Relaxed structures: Ta(110) on AlF3(01−12) (rhombohedral trifluoride structure)

The metal film is strained to fit the substrate, and the learned potential PET-MAD placed it. DFT then relaxed the substrate's upper half and the film's two nearest planes, with the rest of the film rigid.

The substrate's slab alone (12 Al and 36 F atoms), relaxed in r2SCAN+rVV10:
48
Lattice="4.8015 0 0 0 10.0044 0 0 0 29.9676" pbc="T T F"
F 2.884 2.199 5.5
F 2.884 7.201 5.5
F 1.29 0.629 6.813
F 1.29 5.631 6.813
F 0.893 3.173 6.856
F 0.893 8.175 6.856
Al 2.368 2.1 7.082
Al 2.368 7.102 7.082
Al 0.002 4.584 7.382
Al 0.002 9.586 7.382
F 3.769 0.99 7.54
F 3.769 5.992 7.54
F 3.357 3.596 7.564
F 3.357 8.598 7.564
F 1.941 2.004 8.924
F 1.941 7.006 8.924
F 0.547 4.514 9.027
F 0.547 9.516 9.027
F 3.358 0.427 10.357
F 3.844 2.929 10.357
F 3.358 5.43 10.357
F 3.844 7.931 10.357
Al 2.401 1.911 10.707
Al 0 4.412 10.707
Al 2.401 6.913 10.707
Al 0 9.414 10.707
F 0.966 0.895 11.068
F 1.444 3.383 11.068
F 0.966 5.898 11.068
F 1.444 8.385 11.068
F 2.958 1.808 12.387
F 2.958 6.811 12.387
F 4.345 4.318 12.489
F 4.345 9.321 12.489
F 0.964 2.727 13.849
F 0.964 7.729 13.849
F 1.375 0.33 13.872
F 1.375 5.332 13.872
Al 2.411 1.738 14.03
Al 2.411 6.74 14.03
Al 4.777 4.222 14.332
Al 4.777 9.225 14.332
F 3.696 0.689 14.601
F 3.303 3.148 14.559
F 3.696 5.692 14.601
F 3.303 8.15 14.559
F 0.492 4.124 15.913
F 0.492 9.127 15.913

The strained film alone (24 Ta atoms), relaxed in r2SCAN+rVV10:
24
Lattice="4.8015 0 0 0 10.0044 0 0 0 29.9676" pbc="T T F"
Ta 3.836 0.895 18.232
Ta 1.435 2.562 18.232
Ta 3.836 4.23 18.232
Ta 1.435 5.897 18.232
Ta 3.836 7.565 18.232
Ta 1.435 9.232 18.232
Ta 1.437 0.894 20.397
Ta 3.838 2.561 20.397
Ta 1.437 4.229 20.397
Ta 3.838 5.896 20.397
Ta 1.437 7.564 20.397
Ta 3.838 9.231 20.397
Ta 3.84 0.894 22.657
Ta 1.439 2.561 22.657
Ta 3.84 4.229 22.657
Ta 1.439 5.896 22.657
Ta 3.84 7.564 22.657
Ta 1.439 9.231 22.657
Ta 1.439 0.894 24.987
Ta 3.84 2.561 24.987
Ta 1.439 4.229 24.987
Ta 3.84 5.896 24.987
Ta 1.439 7.564 24.987
Ta 3.84 9.231 24.987
